Relaxed structures from a DFT study of P at the Σ9 (114)[1-10] symmetric tilt grain boundary in bcc W

They can include metastable forms and reference structures, such as a clean host or a free molecule. Learned potentials proposed many of the starting structures, and made any amorphous part.

A periodic cell (PW136), relaxed in r2SCAN with the first 16 atoms held:
137
Lattice="8.9633 0 0 0 9.507 0 0 0 26.0919" pbc="T T T"
W 3.361 2.418 0.053
W 7.843 2.418 0.053
W 1.12 7.172 0.053
W 5.602 7.172 0.053
W 1.12 4.507 0.353
W 5.602 4.507 0.353
W 3.361 9.26 0.353
W 7.843 9.26 0.353
W 1.12 1.887 1.449
W 5.602 1.887 1.449
W 3.361 6.64 1.449
W 7.843 6.64 1.449
W 1.12 1.801 24.786
W 5.602 1.801 24.786
W 3.361 6.554 24.786
W 7.843 6.554 24.786
W 3.359 4.04 2.107
W 7.841 4.042 2.107
W 1.119 8.793 2.112
W 5.601 8.794 2.11
W 3.358 1.343 2.853
W 7.841 1.344 2.855
W 1.118 6.097 2.852
W 5.599 6.097 2.852
W 1.116 3.476 3.594
W 5.598 3.476 3.591
W 3.358 8.229 3.592
W 7.84 8.229 3.594
W 1.115 0.814 4.351
W 5.598 0.813 4.351
W 3.357 5.566 4.351
W 7.839 5.568 4.353
W 3.354 2.935 5.072
W 7.838 2.938 5.073
W 1.117 7.689 5.08
W 5.598 7.689 5.076
W 3.355 0.297 5.824
W 7.839 0.297 5.824
W 5.597 5.048 5.823
W 1.113 5.051 5.824
W 1.11 2.41 6.578
W 5.597 2.41 6.571
W 3.355 7.16 6.568
W 7.841 7.164 6.575
W 3.348 4.513 7.316
W 7.839 4.519 7.325
W 1.113 9.277 7.317
W 5.597 9.269 7.312
W 3.348 1.887 8.043
W 7.834 1.89 8.044
W 5.603 6.63 8.049
W 1.111 6.638 8.063
W 1.111 4.006 8.801
W 5.588 4.002 8.793
W 3.357 8.735 8.78
W 7.835 8.755 8.792
W 5.581 1.351 9.54
W 3.359 6.064 9.522
W 1.102 1.346 9.573
W 7.842 6.082 9.553
W 3.338 3.477 10.324
W 7.82 3.489 10.324
W 1.109 8.218 10.304
W 5.621 8.216 10.296
W 3.385 0.767 10.922
W 7.77 0.812 10.973
W 1.125 5.547 11.045
W 5.602 5.506 11.002
W 5.541 2.946 11.724
W 1.096 2.984 11.729
W 3.437 7.581 11.666
W 7.845 7.675 11.716
W 0.322 0.271 13.107
W 3.314 2.285 13.118
W 7.806 2.471 13.101
W 5.648 7.068 13.096
W 1.177 7.19 13.102
P 2.686 9.366 13.106
W 5.77 0.222 13.43
W 3.373 4.988 13.369
W 7.884 5.101 13.449
W 1.106 2.91 14.525
W 5.568 2.899 14.503
W 7.868 7.634 14.524
W 3.446 7.579 14.557
W 7.798 0.774 15.244
W 1.146 5.493 15.157
W 5.611 5.476 15.202
W 3.402 0.739 15.294
W 3.356 3.418 15.935
W 7.844 3.434 15.937
W 1.133 8.185 15.938
W 5.634 8.169 15.946
W 1.121 1.292 16.684
W 5.604 1.299 16.697
W 3.376 6.018 16.695
W 7.857 6.035 16.681
W 1.127 3.95 17.44
W 5.605 3.943 17.44
W 3.373 8.682 17.458
W 7.852 8.693 17.452
W 3.364 1.825 18.188
W 7.85 1.831 18.189
W 1.129 6.575 18.156
W 5.614 6.568 18.172
W 3.363 4.457 18.92
W 7.851 4.462 18.914
W 1.127 9.214 18.919
W 5.61 9.21 18.92
W 1.121 2.348 19.667
W 5.609 2.348 19.671
W 3.366 7.097 19.67
W 7.851 7.1 19.667
W 3.366 0.235 20.416
W 7.848 0.235 20.417
W 1.123 4.988 20.412
W 5.607 4.987 20.411
W 1.126 7.616 21.145
W 5.607 7.618 21.147
W 3.364 2.866 21.151
W 7.845 2.867 21.152
W 1.123 0.743 21.883
W 5.606 0.742 21.883
W 3.366 5.495 21.884
W 7.847 5.496 21.882
W 3.365 8.158 22.65
W 7.846 8.157 22.648
W 1.123 3.404 22.65
W 5.604 3.404 22.651
W 3.362 1.266 23.412
W 7.844 1.266 23.41
W 1.123 6.022 23.408
W 5.603 6.02 23.408
W 3.363 3.979 24.083
W 7.846 3.981 24.084
W 1.123 8.73 24.079
W 5.606 8.73 24.079

A periodic cell (PW135), relaxed in r2SCAN with the first 16 atoms held:
136
Lattice="8.9633 0 0 0 9.507 0 0 0 26.0919" pbc="T T T"
W 3.361 2.418 0.053
W 7.843 2.418 0.053
W 1.12 7.172 0.053
W 5.602 7.172 0.053
W 1.12 4.507 0.353
W 5.602 4.507 0.353
W 3.361 9.26 0.353
W 7.843 9.26 0.353
W 1.12 1.887 1.449
W 5.602 1.887 1.449
W 3.361 6.64 1.449
W 7.843 6.64 1.449
W 1.12 1.801 24.786
W 5.602 1.801 24.786
W 3.361 6.554 24.786
W 7.843 6.554 24.786
W 3.36 4.04 2.127
W 7.842 4.041 2.125
W 1.12 8.793 2.128
W 5.601 8.793 2.127
W 3.36 1.349 2.872
W 7.841 1.348 2.871
W 1.121 6.102 2.872
W 5.599 6.102 2.872
W 1.119 3.479 3.616
W 5.601 3.479 3.616
W 3.36 8.234 3.617
W 7.842 8.232 3.615
W 1.12 0.819 4.379
W 5.6 0.819 4.379
W 3.36 5.573 4.381
W 7.841 5.573 4.378
W 3.36 2.942 5.114
W 7.841 2.941 5.108
W 1.12 7.697 5.112
W 5.6 7.697 5.112
W 3.36 0.305 5.865
W 7.842 0.304 5.861
W 1.119 5.056 5.863
W 5.602 5.057 5.863
W 1.121 2.416 6.617
W 5.6 2.416 6.618
W 3.36 7.171 6.617
W 7.842 7.17 6.615
W 3.36 4.526 7.37
W 7.842 4.524 7.362
W 1.122 9.283 7.369
W 5.597 9.283 7.369
W 3.36 1.89 8.116
W 7.841 1.898 8.104
W 1.119 6.648 8.106
W 5.601 6.648 8.105
W 1.122 4.013 8.846
W 5.598 4.012 8.846
W 7.842 8.769 8.832
W 3.361 8.776 8.857
W 1.13 1.351 9.622
W 5.59 1.351 9.622
W 3.36 6.112 9.613
W 7.841 6.104 9.61
W 3.36 3.492 10.358
W 7.841 3.489 10.371
W 1.125 8.254 10.372
W 5.595 8.254 10.373
W 7.842 0.778 11.034
W 1.13 5.521 11.057
W 5.591 5.521 11.055
W 3.359 0.848 11.182
W 7.842 7.707 11.736
W 1.149 2.925 11.768
W 5.569 2.925 11.767
W 3.361 7.725 11.762
P 3.36 2.439 13.102
W 7.842 2.357 13.094
W 1.126 7.083 13.105
W 5.596 7.082 13.105
W 3.358 4.983 13.211
W 1.126 0.258 13.37
W 5.601 0.253 13.373
W 7.845 5.034 13.384
W 1.139 2.856 14.464
W 5.585 2.855 14.463
W 3.362 7.636 14.487
W 7.843 7.648 14.478
W 3.362 0.756 15.017
W 7.844 0.729 15.149
W 1.127 5.466 15.14
W 5.596 5.466 15.14
W 3.362 3.411 15.862
W 7.843 3.417 15.88
W 1.127 8.173 15.887
W 5.597 8.172 15.887
W 1.129 1.28 16.616
W 5.595 1.279 16.616
W 3.362 6.032 16.631
W 7.843 6.032 16.623
W 1.124 3.937 17.386
W 5.599 3.936 17.386
W 3.361 8.694 17.385
W 7.843 8.692 17.396
W 3.362 1.81 18.105
W 7.844 1.817 18.114
W 1.122 6.566 18.119
W 5.601 6.566 18.12
W 3.361 4.447 18.858
W 7.843 4.451 18.866
W 1.122 9.209 18.867
W 5.6 9.209 18.867
W 1.121 2.339 19.622
W 5.601 2.34 19.622
W 3.361 7.092 19.625
W 7.842 7.093 19.625
W 3.361 0.228 20.371
W 7.842 0.23 20.373
W 1.119 4.981 20.374
W 5.603 4.981 20.373
W 3.361 2.858 21.108
W 7.842 2.857 21.111
W 1.12 7.613 21.109
W 5.602 7.614 21.11
W 1.121 0.738 21.854
W 5.601 0.737 21.854
W 3.361 5.491 21.851
W 7.842 5.491 21.853
W 1.119 3.399 22.621
W 5.603 3.398 22.622
W 3.361 8.152 22.622
W 7.843 8.151 22.621
W 3.36 1.265 23.387
W 7.842 1.265 23.39
W 1.121 6.019 23.39
W 5.6 6.019 23.39
W 3.361 3.972 24.06
W 7.844 3.973 24.06
W 1.122 8.726 24.061
W 5.602 8.726 24.061

A periodic cell (PW136), relaxed in r2SCAN with the first 16 atoms held:
137
Lattice="8.9633 0 0 0 9.507 0 0 0 26.0919" pbc="T T T"
W 3.361 2.418 0.053
W 7.843 2.418 0.053
W 1.12 7.172 0.053
W 5.602 7.172 0.053
W 1.12 4.507 0.353
W 5.602 4.507 0.353
W 3.361 9.26 0.353
W 7.843 9.26 0.353
W 1.12 1.887 1.449
W 5.602 1.887 1.449
W 3.361 6.64 1.449
W 7.843 6.64 1.449
W 1.12 1.801 24.786
W 5.602 1.801 24.786
W 3.361 6.554 24.786
W 7.843 6.554 24.786
W 3.362 4.05 2.109
W 7.841 4.051 2.108
W 1.12 8.806 2.103
W 5.601 8.806 2.106
W 3.36 1.364 2.858
W 7.842 1.364 2.858
W 1.119 6.114 2.855
W 5.602 6.114 2.86
W 1.119 3.499 3.592
W 5.601 3.498 3.596
W 3.361 8.255 3.586
W 7.841 8.255 3.586
W 1.12 0.846 4.354
W 5.601 0.846 4.357
W 3.361 5.593 4.354
W 7.841 5.594 4.355
W 3.363 2.974 5.082
W 7.84 2.974 5.082
W 1.12 7.727 5.062
W 5.601 7.726 5.075
W 3.364 0.344 5.826
W 7.84 0.343 5.826
W 1.119 5.088 5.827
W 5.601 5.088 5.834
W 1.12 2.456 6.568
W 5.602 2.457 6.591
W 3.365 7.213 6.561
W 7.838 7.213 6.562
W 3.363 4.564 7.327
W 7.839 4.565 7.327
W 1.119 9.326 7.303
W 5.601 9.322 7.322
W 1.12 6.724 8.004
W 3.368 1.951 8.068
W 7.833 1.952 8.069
W 5.601 6.687 8.052
W 1.119 4.059 8.798
W 5.6 4.051 8.831
W 3.372 8.816 8.779
W 7.832 8.815 8.78
W 1.119 1.403 9.484
W 3.396 6.18 9.528
W 7.805 6.181 9.527
W 5.601 1.404 9.573
W 1.119 8.35 10.31
W 5.601 8.288 10.334
W 3.313 3.569 10.396
W 7.886 3.569 10.398
W 1.118 5.771 10.776
W 3.391 0.797 10.985
W 7.811 0.798 10.986
W 5.601 5.569 11.029
W 3.361 7.734 11.727
W 7.841 7.737 11.729
W 5.601 2.972 11.76
P 1.122 1.778 11.869
W 1.121 4.1 12.525
W 3.348 2.323 13.089
W 7.859 2.323 13.09
W 1.12 6.986 13.086
W 5.602 7.122 13.096
W 5.604 0.252 13.449
W 3.498 4.956 13.515
W 7.705 4.957 13.51
W 1.121 0.068 13.617
W 5.604 2.811 14.522
W 3.367 7.565 14.505
W 7.839 7.565 14.505
W 1.123 2.724 14.604
W 3.373 0.66 15.186
W 7.835 0.66 15.188
W 1.123 5.405 15.216
W 5.604 5.441 15.207
W 1.123 8.075 15.948
W 5.603 8.118 15.935
W 3.376 3.35 15.954
W 7.832 3.349 15.955
W 1.123 1.196 16.717
W 5.604 1.224 16.683
W 3.367 5.976 16.678
W 7.841 5.977 16.676
W 1.122 3.873 17.439
W 5.604 3.882 17.442
W 3.364 8.63 17.438
W 7.842 8.63 17.438
W 3.366 1.758 18.171
W 7.841 1.758 18.171
W 1.121 6.512 18.175
W 5.603 6.521 18.172
W 3.361 4.406 18.915
W 7.845 4.406 18.916
W 1.122 9.154 18.919
W 5.603 9.161 18.916
W 1.121 2.297 19.672
W 5.603 2.3 19.668
W 3.362 7.051 19.666
W 7.843 7.05 19.666
W 3.363 0.191 20.411
W 7.843 0.19 20.411
W 1.121 4.946 20.41
W 5.602 4.947 20.411
W 3.362 2.829 21.146
W 7.844 2.829 21.146
W 5.602 7.582 21.149
W 1.121 7.579 21.151
W 1.121 0.71 21.884
W 5.603 0.713 21.882
W 3.362 5.466 21.882
W 7.844 5.466 21.882
W 1.121 3.38 22.646
W 5.603 3.381 22.645
W 3.362 8.133 22.646
W 7.843 8.133 22.646
W 3.361 1.248 23.409
W 7.843 1.248 23.409
W 1.12 6.001 23.408
W 5.602 6.001 23.41
W 3.362 3.967 24.079
W 7.844 3.967 24.079
W 1.121 8.721 24.08
W 5.603 8.722 24.08

A periodic cell (PW136), relaxed in r2SCAN with the first 16 atoms held:
137
Lattice="8.9633 0 0 0 9.507 0 0 0 26.0919" pbc="T T T"
W 3.361 2.418 0.053
W 7.843 2.418 0.053
W 1.12 7.172 0.053
W 5.602 7.172 0.053
W 1.12 4.507 0.353
W 5.602 4.507 0.353
W 3.361 9.26 0.353
W 7.843 9.26 0.353
W 1.12 1.887 1.449
W 5.602 1.887 1.449
W 3.361 6.64 1.449
W 7.843 6.64 1.449
W 1.12 1.801 24.786
W 5.602 1.801 24.786
W 3.361 6.554 24.786
W 7.843 6.554 24.786
W 3.367 4.048 2.106
W 7.847 4.048 2.107
W 1.125 8.802 2.106
W 5.606 8.802 2.105
W 3.366 1.358 2.854
W 7.849 1.358 2.854
W 1.126 6.11 2.851
W 5.608 6.111 2.853
W 1.129 3.496 3.586
W 5.611 3.494 3.586
W 3.37 8.246 3.588
W 7.851 8.247 3.588
W 1.132 0.836 4.345
W 5.614 0.836 4.347
W 3.373 5.588 4.351
W 7.854 5.589 4.351
W 3.374 2.964 5.073
W 7.857 2.964 5.074
W 1.134 7.716 5.071
W 5.615 7.716 5.073
W 3.378 0.328 5.819
W 7.859 0.328 5.819
W 1.137 5.082 5.818
W 5.618 5.079 5.822
W 5.623 2.448 6.563
W 1.141 2.455 6.555
W 3.379 7.192 6.567
W 7.861 7.192 6.568
W 3.381 4.556 7.322
W 7.864 4.556 7.324
W 1.141 9.313 7.3
W 5.624 9.304 7.303
W 3.392 1.931 8.044
W 7.862 1.93 8.045
W 1.141 6.669 8.047
W 5.624 6.676 8.053
W 1.143 4.053 8.797
W 5.628 4.054 8.794
W 3.396 8.796 8.773
W 7.863 8.798 8.776
W 1.153 1.425 9.489
W 5.641 1.401 9.524
W 3.385 6.14 9.561
W 7.866 6.143 9.566
W 1.15 8.24 10.226
W 3.391 3.547 10.319
W 7.874 3.539 10.323
W 5.631 8.272 10.312
W 3.463 0.841 10.953
W 7.845 0.83 10.964
W 5.632 5.562 10.999
W 1.136 5.625 11.058
W 5.639 2.978 11.72
W 1.147 3.064 11.726
W 3.4 7.718 11.71
W 7.853 7.744 11.72
W 1.261 0.424 12.267
W 7.825 2.322 13.103
W 3.405 2.386 13.086
W 5.621 7.109 13.087
W 1.111 7.255 13.113
W 7.866 4.976 13.348
W 5.591 0.243 13.375
W 3.323 5.015 13.421
P 0.918 0.098 14.458
W 1.098 2.788 14.505
W 5.588 2.88 14.497
W 3.375 7.603 14.508
W 7.809 7.617 14.537
W 1.099 5.418 15.114
W 3.324 0.697 15.194
W 5.587 5.466 15.174
W 7.717 0.719 15.284
W 3.335 3.383 15.913
W 7.821 3.392 15.93
W 5.57 8.123 15.947
W 1.103 8.004 16.1
W 5.542 1.257 16.679
W 3.341 5.985 16.67
W 7.82 5.988 16.671
W 1.089 1.253 16.757
W 1.095 3.894 17.43
W 5.575 3.911 17.428
W 3.351 8.653 17.463
W 7.793 8.652 17.49
W 3.337 1.786 18.18
W 7.808 1.791 18.192
W 1.1 6.488 18.212
W 5.578 6.53 18.168
W 3.342 4.419 18.911
W 7.818 4.42 18.915
W 1.097 9.166 18.947
W 5.575 9.18 18.926
W 1.098 2.314 19.674
W 5.578 2.315 19.666
W 3.345 7.059 19.678
W 7.818 7.057 19.68
W 3.342 0.206 20.42
W 7.823 0.207 20.425
W 1.102 4.947 20.422
W 5.583 4.956 20.411
W 3.345 2.839 21.152
W 7.825 2.839 21.153
W 1.105 7.585 21.159
W 5.585 7.591 21.152
W 1.107 0.72 21.889
W 5.587 0.722 21.885
W 3.349 5.471 21.885
W 7.829 5.47 21.887
W 5.59 3.386 22.647
W 1.111 3.385 22.651
W 3.351 8.139 22.652
W 7.832 8.139 22.653
W 3.355 1.252 23.414
W 7.834 1.254 23.414
W 1.114 6.003 23.414
W 5.595 6.005 23.413
W 3.357 3.971 24.084
W 7.836 3.971 24.084
W 1.115 8.723 24.083
W 5.596 8.724 24.08

A periodic cell (PW136), relaxed in r2SCAN with the first 16 atoms held:
137
Lattice="8.9633 0 0 0 9.507 0 0 0 26.0919" pbc="T T T"
W 3.361 2.418 0.053
W 7.843 2.418 0.053
W 1.12 7.172 0.053
W 5.602 7.172 0.053
W 1.12 4.507 0.353
W 5.602 4.507 0.353
W 3.361 9.26 0.353
W 7.843 9.26 0.353
W 1.12 1.887 1.449
W 5.602 1.887 1.449
W 3.361 6.64 1.449
W 7.843 6.64 1.449
W 1.12 1.801 24.786
W 5.602 1.801 24.786
W 3.361 6.554 24.786
W 7.843 6.554 24.786
W 3.362 4.036 2.106
W 7.84 4.036 2.106
W 1.119 8.79 2.106
W 5.601 8.791 2.107
W 3.36 1.337 2.85
W 1.119 6.087 2.843
W 5.601 6.09 2.849
W 7.841 1.338 2.85
W 1.119 3.466 3.588
W 5.601 3.468 3.591
W 3.36 8.22 3.588
W 7.841 8.221 3.587
W 1.119 0.804 4.343
W 5.601 0.806 4.347
W 3.361 5.554 4.347
W 7.84 5.555 4.346
W 3.36 2.925 5.072
W 7.841 2.925 5.072
W 1.119 7.674 5.064
W 5.601 7.679 5.071
W 3.36 0.287 5.816
W 7.841 0.287 5.816
W 1.119 5.029 5.81
W 5.601 5.036 5.823
W 1.119 2.399 6.563
W 5.601 2.398 6.574
W 3.365 7.142 6.561
W 7.837 7.142 6.56
W 3.363 4.499 7.322
W 7.839 4.499 7.322
W 1.119 9.249 7.287
W 5.601 9.261 7.309
W 3.366 1.873 8.045
W 7.835 1.873 8.045
W 1.119 6.575 8.005
W 5.6 6.619 8.052
W 1.119 3.979 8.801
W 5.601 3.995 8.802
W 3.38 8.739 8.763
W 7.82 8.739 8.761
W 1.118 1.343 9.478
W 5.598 1.34 9.558
W 3.364 6.065 9.561
W 7.838 6.066 9.559
W 1.119 8.06 10.131
W 3.36 3.472 10.338
W 7.841 3.474 10.337
W 5.599 8.207 10.309
W 3.403 0.775 10.989
W 7.79 0.774 10.984
W 5.601 5.53 11.011
W 1.12 5.493 11.058
P 1.108 0.202 11.731
W 1.119 2.886 11.741
W 5.602 2.957 11.733
W 3.383 7.679 11.711
W 7.819 7.677 11.71
W 3.392 2.372 13.128
W 7.815 2.369 13.126
W 5.602 7.109 13.1
W 1.121 7.217 13.086
W 5.601 0.256 13.372
W 3.342 5.024 13.444
W 7.863 5.022 13.443
W 1.128 0.345 13.966
W 5.605 2.915 14.514
W 1.123 2.968 14.544
W 3.373 7.665 14.519
W 7.836 7.666 14.517
W 1.123 5.542 15.149
W 3.405 0.776 15.25
W 7.808 0.775 15.249
W 5.605 5.509 15.192
W 7.847 3.46 15.949
W 5.605 8.196 15.941
W 3.364 3.461 15.95
W 1.124 8.179 16.013
W 5.605 1.321 16.703
W 3.363 6.071 16.677
W 7.847 6.072 16.676
W 1.124 1.341 16.768
W 5.605 3.975 17.441
W 1.122 3.973 17.452
W 3.371 8.718 17.464
W 7.838 8.718 17.464
W 3.371 1.849 18.187
W 7.838 1.848 18.187
W 1.122 6.586 18.179
W 5.604 6.595 18.17
W 3.364 4.483 18.92
W 7.843 4.483 18.919
W 1.122 9.235 18.938
W 5.604 9.23 18.93
W 1.121 2.376 19.693
W 5.603 2.368 19.678
W 3.363 7.115 19.677
W 7.842 7.116 19.677
W 3.363 0.252 20.422
W 7.844 0.252 20.423
W 1.122 5.007 20.419
W 5.603 5.005 20.416
W 3.363 2.883 21.154
W 7.843 2.883 21.153
W 1.121 7.631 21.156
W 5.602 7.633 21.151
W 1.121 0.755 21.892
W 5.603 0.756 21.888
W 3.363 5.508 21.887
W 7.843 5.508 21.886
W 1.121 3.417 22.66
W 5.603 3.416 22.657
W 3.362 8.167 22.656
W 7.843 8.167 22.655
W 3.361 1.274 23.412
W 7.842 1.275 23.412
W 1.12 6.028 23.411
W 5.603 6.029 23.41
W 3.363 3.984 24.086
W 7.843 3.983 24.086
W 1.121 8.736 24.085
W 5.603 8.736 24.084

A periodic cell (PW135), relaxed in r2SCAN with the first 16 atoms held:
136
Lattice="8.9633 0 0 0 9.507 0 0 0 26.0919" pbc="T T T"
W 3.361 2.418 0.053
W 7.843 2.418 0.053
W 1.12 7.172 0.053
W 5.602 7.172 0.053
W 1.12 4.507 0.353
W 5.602 4.507 0.353
W 3.361 9.26 0.353
W 7.843 9.26 0.353
W 1.12 1.887 1.449
W 5.602 1.887 1.449
W 3.361 6.64 1.449
W 7.843 6.64 1.449
W 1.12 1.801 24.786
W 5.602 1.801 24.786
W 3.361 6.554 24.786
W 7.843 6.554 24.786
W 3.361 4.034 2.127
W 7.842 4.034 2.127
W 1.12 8.789 2.125
W 5.601 8.789 2.126
W 3.36 1.34 2.87
W 7.843 1.34 2.87
W 1.12 6.092 2.87
W 5.601 6.092 2.87
W 1.119 3.468 3.616
W 5.601 3.468 3.614
W 3.36 8.222 3.613
W 7.842 8.222 3.613
W 1.12 0.804 4.379
W 5.601 0.807 4.376
W 3.36 5.558 4.377
W 7.843 5.558 4.377
W 3.362 2.926 5.107
W 7.841 2.926 5.107
W 1.12 7.678 5.106
W 5.601 7.68 5.107
W 3.36 0.286 5.859
W 7.843 0.285 5.859
W 1.12 5.033 5.868
W 5.601 5.039 5.86
W 1.12 2.392 6.609
W 5.602 2.397 6.613
W 3.36 7.149 6.613
W 7.844 7.15 6.613
W 3.362 4.502 7.359
W 7.841 4.503 7.358
W 1.12 9.247 7.36
W 5.601 9.257 7.357
W 3.359 1.865 8.099
W 7.844 1.866 8.099
W 1.12 6.619 8.102
W 5.602 6.622 8.098
W 1.12 3.973 8.845
W 5.602 3.99 8.831
W 3.36 8.738 8.834
W 7.845 8.737 8.833
W 1.12 1.311 9.611
W 5.602 1.328 9.602
W 3.352 6.066 9.61
W 7.851 6.066 9.609
W 3.338 3.453 10.377
W 7.862 3.455 10.378
W 1.119 8.186 10.369
W 5.601 8.235 10.355
W 5.601 5.509 11.039
W 3.35 0.737 11.057
W 7.853 0.737 11.055
W 1.12 5.416 11.072
P 1.123 2.815 11.643
W 5.602 2.927 11.733
W 3.368 7.657 11.739
W 7.835 7.659 11.739
W 3.318 2.427 13.042
W 7.892 2.426 13.041
W 1.12 7.068 13.092
W 5.603 7.14 13.086
W 1.124 0.229 13.252
W 5.606 0.33 13.405
W 3.427 5.09 13.487
W 7.78 5.089 13.484
W 1.123 2.946 14.376
W 5.605 2.908 14.465
W 3.354 7.679 14.485
W 7.853 7.679 14.486
W 3.359 0.78 15.097
W 7.849 0.78 15.096
W 1.122 5.508 15.158
W 5.604 5.524 15.16
W 3.361 3.452 15.884
W 7.849 3.453 15.884
W 1.123 8.215 15.889
W 5.604 8.22 15.886
W 1.123 1.326 16.587
W 5.604 1.319 16.62
W 3.363 6.076 16.647
W 7.846 6.076 16.647
W 1.122 3.965 17.371
W 5.604 3.967 17.392
W 3.36 8.735 17.393
W 7.847 8.735 17.394
W 3.359 1.846 18.108
W 7.849 1.847 18.108
W 1.122 6.601 18.125
W 5.604 6.601 18.125
W 3.36 4.483 18.876
W 7.847 4.482 18.876
W 1.121 9.237 18.868
W 5.603 9.24 18.868
W 1.121 2.363 19.619
W 5.603 2.366 19.625
W 3.363 7.123 19.632
W 7.842 7.122 19.632
W 3.362 0.254 20.378
W 7.843 0.255 20.378
W 1.122 5.004 20.371
W 5.603 5.006 20.376
W 3.362 2.879 21.11
W 7.844 2.88 21.11
W 1.121 7.635 21.113
W 5.602 7.635 21.114
W 1.121 0.756 21.854
W 5.603 0.755 21.855
W 3.362 5.509 21.858
W 7.843 5.509 21.857
W 1.121 3.412 22.625
W 5.603 3.412 22.624
W 3.361 8.167 22.627
W 7.843 8.167 22.626
W 3.36 1.277 23.391
W 7.843 1.276 23.391
W 1.12 6.03 23.387
W 5.602 6.029 23.388
W 3.361 3.979 24.063
W 7.844 3.979 24.063
W 1.121 8.733 24.064
W 5.602 8.733 24.063

A periodic cell (PW135), relaxed in r2SCAN with the first 16 atoms held:
136
Lattice="8.9633 0 0 0 9.507 0 0 0 26.0919" pbc="T T T"
W 3.361 2.418 0.053
W 7.843 2.418 0.053
W 1.12 7.172 0.053
W 5.602 7.172 0.053
W 1.12 4.507 0.353
W 5.602 4.507 0.353
W 3.361 9.26 0.353
W 7.843 9.26 0.353
W 1.12 1.887 1.449
W 5.602 1.887 1.449
W 3.361 6.64 1.449
W 7.843 6.64 1.449
W 1.12 1.801 24.786
W 5.602 1.801 24.786
W 3.361 6.554 24.786
W 7.843 6.554 24.786
W 3.36 4.041 2.114
W 7.842 4.041 2.115
W 1.12 8.794 2.117
W 5.601 8.793 2.115
W 3.36 1.347 2.858
W 7.841 1.346 2.859
W 1.118 6.1 2.86
W 5.601 6.1 2.859
W 1.117 3.48 3.602
W 5.601 3.478 3.6
W 3.359 8.232 3.6
W 7.841 8.232 3.601
W 1.118 0.819 4.36
W 5.6 0.817 4.36
W 3.359 5.57 4.36
W 7.841 5.571 4.362
W 3.36 2.941 5.085
W 7.841 2.942 5.087
W 1.118 7.692 5.09
W 5.6 7.693 5.086
W 3.359 0.302 5.832
W 7.841 0.303 5.835
W 1.118 5.055 5.838
W 5.601 5.053 5.838
W 1.118 2.418 6.589
W 5.599 2.414 6.588
W 3.358 7.165 6.586
W 7.843 7.168 6.59
W 3.351 4.523 7.335
W 7.843 4.523 7.338
W 1.118 9.282 7.325
W 5.601 9.276 7.33
W 3.358 1.894 8.061
W 7.843 1.895 8.065
W 1.114 6.646 8.085
W 5.601 6.636 8.065
W 1.114 4.015 8.822
W 5.599 4.006 8.813
W 3.362 8.752 8.792
W 7.838 8.767 8.809
W 1.108 1.353 9.568
W 5.612 1.35 9.577
W 3.353 6.076 9.562
W 7.845 6.092 9.581
W 3.344 3.482 10.335
W 7.834 3.485 10.344
W 1.102 8.234 10.306
W 5.6 8.218 10.313
W 3.395 0.778 10.956
W 7.821 0.783 11.012
W 5.595 5.518 11.007
W 1.115 5.564 11.106
W 5.569 2.949 11.744
W 1.095 2.97 11.743
W 3.406 7.656 11.696
W 7.81 7.691 11.715
W 3.32 2.286 13.12
W 7.813 2.362 13.108
W 5.607 7.055 13.096
W 1.095 7.298 13.106
P 2.342 9.44 13.106
W 3.337 5.019 13.343
W 5.686 0.196 13.372
W 7.872 5.026 13.386
W 1.098 2.88 14.513
W 5.581 2.879 14.483
W 3.401 7.626 14.533
W 7.824 7.624 14.516
W 1.13 5.49 15.088
W 7.84 0.728 15.192
W 5.596 5.466 15.186
W 3.39 0.735 15.269
W 3.352 3.413 15.922
W 7.846 3.412 15.916
W 1.11 8.182 15.937
W 5.605 8.153 15.93
W 1.114 1.282 16.688
W 5.624 1.279 16.652
W 3.359 6.015 16.663
W 7.85 6.024 16.652
W 1.121 3.943 17.421
W 5.604 3.936 17.417
W 3.368 8.684 17.446
W 7.844 8.692 17.43
W 1.121 6.569 18.135
W 3.365 1.821 18.172
W 7.848 1.821 18.166
W 5.605 6.561 18.155
W 3.358 4.455 18.901
W 7.846 4.455 18.899
W 1.122 9.208 18.91
W 5.606 9.205 18.902
W 5.603 2.341 19.65
W 7.845 7.094 19.65
W 1.122 2.344 19.655
W 3.362 7.091 19.653
W 3.363 0.231 20.406
W 7.844 0.232 20.405
W 1.122 4.983 20.397
W 5.604 4.982 20.396
W 3.365 2.862 21.138
W 7.843 2.863 21.137
W 1.121 7.61 21.133
W 5.603 7.614 21.135
W 1.122 0.74 21.875
W 5.604 0.738 21.874
W 3.364 5.492 21.873
W 7.844 5.492 21.872
W 1.12 3.402 22.64
W 5.604 3.4 22.637
W 3.363 8.154 22.64
W 7.844 8.153 22.639
W 3.362 1.265 23.406
W 7.843 1.264 23.406
W 1.121 6.02 23.399
W 5.602 6.018 23.401
W 3.361 3.977 24.076
W 7.845 3.977 24.075
W 1.122 8.728 24.073
W 5.603 8.728 24.074
